Relaxed surfaces of PdZnF6 (R-3)

Miller indices refer to the conventional cell with roughly a = 5.0 Å, c = 13.6 Å. A slab's termination, or an adsorbate's site, needn't be the most stable one. Unless it was free, the lattice is the bulk crystal's, which may come from another functional.

A (01-12) slab (18 F, 3 Pd and 3 Zn atoms), relaxed in r2SCAN:
24
Lattice="4.9506 0 0 0 5.3742 0 0 0 25.0766" pbc="T T F"
F 0.635 0.611 7.103
F 4.032 2.432 8.315
F 3.38 5.144 8.341
Pd 4.936 0.803 8.836
Zn 2.541 3.51 9.037
F 1.547 1.838 9.298
F 0.87 4.527 9.318
F 4.252 1.02 10.675
F 3.315 3.701 10.831
F 0.962 2.898 11.926
F 1.626 0.157 11.966
Zn 0 1.221 12.538
Pd 2.475 3.908 12.538
F 3.325 2.285 13.11
F 3.988 4.917 13.151
F 1.636 4.115 14.246
F 0.699 1.422 14.401
F 3.403 0.603 15.779
F 4.08 3.289 15.759
Zn 2.409 4.305 16.04
Pd 0.015 1.639 16.241
F 1.571 2.671 16.736
F 0.918 0.01 16.761
F 4.316 1.83 17.973

A (01-15) slab (60 F, 10 Pd and 10 Zn atoms), relaxed in r2SCAN:
80
Lattice="8.826 0 0 -2.7768 9.5039 0 0 0 25.7959" pbc="T T F"
F 6.075 3.678 6.591
F 4.937 8.284 6.697
F 5.698 0.533 7.274
F 4.316 5.516 7.331
F 3.907 2.898 7.977
F 2.683 7.516 7.982
Pd 5.298 4.22 8.185
Pd 4.02 8.775 8.219
F 6.759 5.463 8.413
F 8.163 0.702 8.491
Zn 4.697 1.307 8.751
F 1.718 4.861 8.921
F 3.083 0.175 8.955
F 6.27 2.677 9.123
F 5.051 7.516 9.249
Zn -0.621 2.308 9.542
Zn -1.956 7.011 9.583
F -0.029 6.77 9.65
F 1.327 2.002 9.764
F 2.991 9.415 9.877
F 4.517 4.695 9.954
F -0.416 4.114 10.266
F -1.8 8.856 10.415
Pd 1.011 5.405 10.55
Pd 2.352 0.649 10.663
F 3.826 1.931 10.736
F 2.416 6.689 10.813
F 7.831 1.42 11.276
F 6.462 6.133 11.303
F 2.069 4.086 11.464
F 0.677 8.844 11.525
Zn 4.043 3.848 11.636
Zn 2.639 8.439 11.745
F 5.976 3.309 11.898
F 4.615 8.093 11.911
F 0.241 5.963 12.279
F 1.634 1.171 12.371
F 5.661 0.737 12.656
F 4.235 5.536 12.699
Pd 7.04 2.057 12.898
Pd 5.652 6.809 12.898
F -0.406 3.377 13.14
F -1.758 8.082 13.096
F 3.621 2.943 13.425
F 2.237 7.655 13.517
F 8.104 0.805 13.897
F 6.689 5.525 13.885
Zn -0.161 5.178 14.05
Zn 1.212 0.266 14.16
F 3.185 0.028 14.332
F 1.801 4.774 14.27
F 6.249 2.694 14.519
F 4.841 7.485 14.492
F 0.061 6.929 14.982
F 1.428 2.183 15.06
Pd 2.902 3.465 15.133
Pd 1.466 8.213 15.246
F 4.277 4.762 15.381
F 5.67 0 15.53
F -2.04 8.923 15.842
F -0.514 4.202 15.919
F 3.928 2.112 16.032
F 2.506 6.848 16.146
Zn 4.433 6.607 16.213
Zn 5.876 1.806 16.254
F 6.253 6.102 16.547
F 7.81 1.437 16.673
F 2.171 3.939 16.841
F 0.76 8.757 16.875
Zn 0.558 2.807 17.045
F 5.917 3.412 17.305
F 4.544 8.155 17.383
Pd 7.283 4.843 17.577
Pd 6.006 9.398 17.611
F 1.348 1.216 17.819
F -0.205 6.102 17.814
F -0.444 3.582 18.522
F -1.838 8.102 18.465
F 6.366 5.334 19.099
F 8.005 0.436 19.205
